Relaxed structures: P63mc CdSe(11-20) on P-3m1 La2O3(0001)

1 cell of CdSe(11-20) on 4 of La2O3(0001), with [0001] along [1-100]; the film is strained by +4.7% and −3.6% in the plane and −0.8% along its normal. The learned potential PET-MAD placed the film on the substrate, for up to three pairs of terminations. DFT then relaxed up to 6 Å on each side of the interface, with the rest of the substrate held and the rest of the film rigid, and the same atoms of each slab alone.

The interface (22 Cd, 24 La, 36 O and 22 Se atoms), relaxed in r2SCAN+rVV10:
104
Lattice="0 6.7967 0 -7.8482 0 0 0 0 53.76" pbc="T T F"
O -3.925 2.262 6.704
O -0.001 2.262 6.704
O -5.888 5.66 6.704
O -1.963 5.66 6.704
La -5.889 1.127 7.332
La -1.965 1.127 7.332
La -3.927 4.525 7.332
La -0.003 4.525 7.332
O -7.846 0.007 8.867
O -3.921 0.007 8.867
O -5.883 3.405 8.867
O -1.959 3.405 8.867
La -3.927 2.263 10.361
La -0.003 2.263 10.361
La -5.889 5.662 10.361
La -1.965 5.662 10.361
O -5.884 1.134 11.035
O -1.96 1.134 11.035
O -7.846 4.532 11.035
O -3.922 4.532 11.035
O -3.924 2.266 12.8
O 0 2.266 12.8
O -5.886 5.664 12.8
O -1.962 5.664 12.8
La -5.886 1.133 13.459
La -1.962 1.133 13.459
La -3.924 4.531 13.459
La 0 4.531 13.459
O -3.924 0 14.949
O 0 0 14.949
O -5.886 3.398 14.949
O -1.962 3.398 14.949
La -3.924 2.266 16.44
La 0 2.266 16.44
La -5.886 5.664 16.44
La -1.962 5.664 16.44
O -5.886 1.133 17.098
O -1.962 1.133 17.098
O -3.924 4.531 17.098
O 0 4.531 17.098
O -7.81 2.206 18.844
O -2.001 5.603 18.844
O -3.935 2.327 18.975
O -5.872 5.728 18.973
La -1.938 1.078 19.529
La -0.022 4.479 19.528
La -5.87 1.202 19.598
La -3.942 4.598 19.598
O -3.576 0.103 21.004
O -6.223 3.51 20.994
O -1.737 3.174 21.174
O -0.221 6.574 21.169
O -5.814 1.107 22.464
La -3.8 2.185 22.465
O -3.99 4.5 22.478
La -5.998 5.585 22.459
La -7.833 2.212 22.6
La -1.969 5.609 22.6
O -2.09 0.986 23.492
O -7.705 4.386 23.488
Se -7.273 0.562 25.441
Se -2.508 3.958 25.445
Cd -1.926 1.362 25.692
Cd -0.009 4.763 25.69
Se -3.556 0.572 27.604
Cd -6.114 1.324 27.648
Se -6.224 3.971 27.601
Cd -3.666 4.722 27.651
Se -7.533 0.578 29.761
Cd -2.238 1.331 29.771
Se -2.242 3.976 29.76
Cd -7.537 4.729 29.771
Se -3.626 0.587 31.897
Cd -6.187 1.343 31.898
Se -6.147 3.986 31.898
Cd -3.586 4.742 31.898
Se -7.55 0.587 34.044
Cd -2.263 1.343 34.045
Se -2.223 3.986 34.045
Cd -7.51 4.742 34.045
Se -3.626 0.587 36.191
Cd -6.187 1.343 36.191
Se -6.147 3.986 36.192
Cd -3.586 4.742 36.192
Se -7.55 0.587 38.338
Cd -2.263 1.343 38.338
Se -2.223 3.986 38.338
Cd -7.51 4.742 38.338
Se -3.626 0.587 40.484
Cd -6.187 1.343 40.485
Se -6.147 3.986 40.485
Cd -3.586 4.742 40.485
Se -7.541 0.617 42.65
Cd -2.248 1.37 42.584
Se -2.229 4.016 42.648
Cd -7.518 4.768 42.587
Se -3.616 0.625 44.736
Se -6.152 4.023 44.739
Cd -6.198 1.367 44.851
Cd -3.565 4.767 44.851
Cd -1.831 1.653 46.351
Cd -0.087 5.048 46.359
Se -7.413 0.674 47.061
Se -2.354 4.074 47.064

The strained slab of P63mc CdSe(11-20) alone (22 Cd and 22 Se atoms), relaxed in r2SCAN+rVV10:
44
Lattice="0 6.7967 0 -7.8482 0 0 0 0 35.84" pbc="T T F"
Se -7.403 0.675 7.049
Se -2.354 4.072 7.05
Cd -1.82 1.654 7.755
Cd -0.089 5.053 7.755
Cd -6.188 1.37 9.259
Cd -3.564 4.768 9.26
Se -3.605 0.629 9.372
Se -6.152 4.028 9.372
Se -7.532 0.622 11.459
Cd -2.242 1.371 11.526
Se -2.227 4.019 11.462
Cd -7.515 4.771 11.524
Se -3.621 0.59 13.625
Cd -6.181 1.346 13.625
Se -6.142 3.989 13.626
Cd -3.58 4.745 13.626
Se -7.545 0.59 15.772
Cd -2.257 1.346 15.772
Se -2.217 3.989 15.772
Cd -7.505 4.745 15.772
Se -3.621 0.59 17.918
Cd -6.181 1.346 17.919
Se -6.142 3.989 17.919
Cd -3.58 4.745 17.919
Se -7.545 0.59 20.065
Cd -2.257 1.346 20.066
Se -2.217 3.989 20.066
Cd -7.505 4.745 20.066
Se -3.621 0.59 22.212
Cd -6.181 1.346 22.212
Se -6.142 3.989 22.213
Cd -3.58 4.745 22.212
Cd -2.242 1.372 24.311
Cd -7.513 4.77 24.314
Se -7.535 0.62 24.377
Se -2.223 4.019 24.376
Se -3.61 0.627 26.463
Se -6.147 4.026 26.467
Cd -6.193 1.369 26.579
Cd -3.559 4.77 26.578
Cd -1.825 1.656 28.079
Cd -0.081 5.05 28.086
Se -7.408 0.677 28.789
Se -2.349 4.077 28.791
